Relaxed crystal structures

AlOF (Pmmn), relaxed in r2SCAN:
{"group": "Pmmn", "origin": 1, "cell": {"a": 3.644, "b": 2.842, "c": 5.854}, "sites": [["Al", "2b", 0, 0.5, 0.1428], ["O", "2a", 0, 0, 0.9153], ["F", "2a", 0, 0, 0.3399]]}

AlB3O6 (P63mc), relaxed in r2SCAN:
{"group": "P6_3mc", "cell": {"a": 7.537, "c": 4.298}, "sites": [["Al", "2b", "1/3", "2/3", 0], ["B", "6c", 0.4452, 0.5548, 0.4402], ["O", "6c", 0.2307, 0.7693, 0.3266], ["O", "6c", 0.455, 0.545, 0.7814]]}
